Relaxed structures: Im-3m Li(100) on Fm-3m ErSb(100)

8 cells of Li(100) on 5 of ErSb(100), with [011] along [01-3]; the film is strained by −1.5% and −1.5% in the plane and +2.9% along its normal. The learned potential PET-MAD placed the film on the substrate, for up to three pairs of terminations. DFT then relaxed up to 6 Å on each side of the interface, with the rest of the substrate held and the rest of the film rigid, and the same atoms of each slab alone.

The interface (Er20Li56Sb20), relaxed in r2SCAN+rVV10:
96
Lattice="4.3272 8.6544 0 -8.6544 4.3272 0 0 0 35.84" pbc="T T F"
Sb -0.003 0.008 6.831
Sb -4.331 4.335 6.831
Sb -0.003 4.335 6.831
Sb -4.331 8.663 6.831
Sb -0.003 8.663 6.831
Er -2.168 2.173 7.097
Er -6.495 6.5 7.097
Er -2.168 6.5 7.097
Er 2.159 6.5 7.097
Er -2.168 10.827 7.097
Er -0.001 0.006 10.009
Er -4.328 4.334 10.009
Er -0.001 4.333 10.009
Er -4.328 8.661 10.009
Er -0.001 8.661 10.009
Sb -2.166 2.171 10.093
Sb -6.493 6.498 10.093
Sb -2.166 6.498 10.093
Sb 2.162 6.498 10.093
Sb -2.166 10.825 10.093
Sb -4.327 4.332 13.049
Sb 0.002 8.661 13.027
Sb 0.001 0.007 13.051
Er -2.159 2.173 13.126
Sb 0.003 4.334 13.051
Er -6.489 6.497 13.131
Er -2.166 6.495 13.126
Er 2.168 6.493 13.126
Sb -4.325 8.66 13.05
Er -2.165 10.828 13.126
Er 0.004 8.659 15.912
Er -4.296 4.311 15.953
Er -0.023 4.355 15.958
Er 4.309 8.633 15.957
Er -4.301 8.687 15.956
Sb -2.136 2.158 16.44
Sb -6.486 6.497 16.429
Sb -2.183 6.508 16.44
Sb 2.157 6.473 16.44
Sb -2.147 10.847 16.446
Li 0.023 2.33 18.399
Li -6.637 4.365 18.388
Li -4.344 6.343 18.395
Li -0.14 6.576 18.383
Li 2.078 8.507 18.386
Li -6.326 8.639 18.407
Li -2.072 8.806 18.384
Li 0.163 10.734 18.382
Li -2.173 4.321 19.172
Li -4.303 10.816 19.177
Li -0.855 0.827 20.499
Li -5.278 3.331 20.508
Li 0.79 5.14 20.497
Li -3.425 7.79 20.509
Li -0.019 8.633 20.492
Li -6.494 6.452 20.591
Li -3.09 2.178 21.932
Li -4.105 5.34 21.943
Li 2.193 7.374 21.93
Li -0.216 3.187 22.041
Li -7.589 4.074 22.04
Li -1.24 6.414 21.974
Li -5.436 8.838 21.987
Li -2.226 9.833 22.007
Li -1.097 1.036 23.887
Li -5.424 3.199 23.887
Li -2.179 4.281 23.887
Li 1.067 5.363 23.887
Li -6.506 6.445 23.887
Li -3.261 7.527 23.887
Li -0.015 8.608 23.887
Li -4.342 10.772 23.887
Li -3.263 2.122 25.62
Li -0.017 3.203 25.62
Li -7.59 4.285 25.62
Li -4.344 5.367 25.62
Li -1.099 6.449 25.62
Li 2.147 7.531 25.62
Li -5.426 8.613 25.62
Li -2.181 9.694 25.62
Li -1.099 1.046 27.361
Li -5.426 3.21 27.361
Li -2.181 4.292 27.361
Li 1.065 5.374 27.361
Li -6.508 6.455 27.361
Li -3.263 7.537 27.361
Li -0.017 8.619 27.361
Li -4.345 10.783 27.361
Li -3.266 2.131 29.258
Li -0.02 3.212 29.258
Li -7.593 4.294 29.258
Li -4.347 5.376 29.258
Li -1.102 6.458 29.258
Li 2.143 7.54 29.258
Li -5.429 8.621 29.258
Li -2.184 9.703 29.258

The strained slab of Im-3m Li(100) alone (Li56), relaxed in r2SCAN+rVV10:
56
Lattice="4.3272 8.6544 0 -8.6544 4.3272 0 0 0 24" pbc="T T F"
Li -3.253 2.123 6.485
Li -0.008 3.204 6.485
Li -7.58 4.286 6.485
Li -4.335 5.368 6.485
Li -1.089 6.45 6.485
Li 2.156 7.532 6.485
Li -5.417 8.614 6.485
Li -2.171 9.695 6.485
Li -1.089 1.039 8.357
Li -5.416 3.203 8.357
Li -2.17 4.284 8.357
Li 1.075 5.366 8.357
Li -6.498 6.448 8.357
Li -3.252 7.53 8.357
Li -0.007 8.611 8.357
Li -4.334 10.775 8.357
Li -3.251 2.118 10.17
Li -0.006 3.2 10.17
Li -7.578 4.282 10.17
Li -4.333 5.364 10.17
Li -1.088 6.445 10.17
Li 2.158 7.527 10.17
Li -5.415 8.609 10.17
Li -2.169 9.691 10.17
Li -1.087 1.034 12
Li -5.414 3.198 12
Li -2.169 4.28 12
Li 1.077 5.362 12
Li -6.496 6.443 12
Li -3.25 7.525 12
Li -0.005 8.607 12
Li -4.332 10.771 12
Li -3.252 2.12 13.733
Li -0.007 3.202 13.733
Li -7.58 4.284 13.733
Li -4.334 5.366 13.733
Li -1.089 6.447 13.733
Li 2.157 7.529 13.733
Li -5.416 8.611 13.733
Li -2.171 9.693 13.733
Li -1.089 1.045 15.474
Li -5.416 3.208 15.474
Li -2.171 4.29 15.474
Li 1.075 5.372 15.474
Li -6.498 6.454 15.474
Li -3.253 7.536 15.474
Li -0.007 8.617 15.474
Li -4.334 10.781 15.474
Li -3.255 2.129 17.37
Li -0.01 3.211 17.37
Li -7.583 4.293 17.37
Li -4.337 5.375 17.37
Li -1.092 6.456 17.37
Li 2.154 7.538 17.37
Li -5.419 8.62 17.37
Li -2.174 9.702 17.37
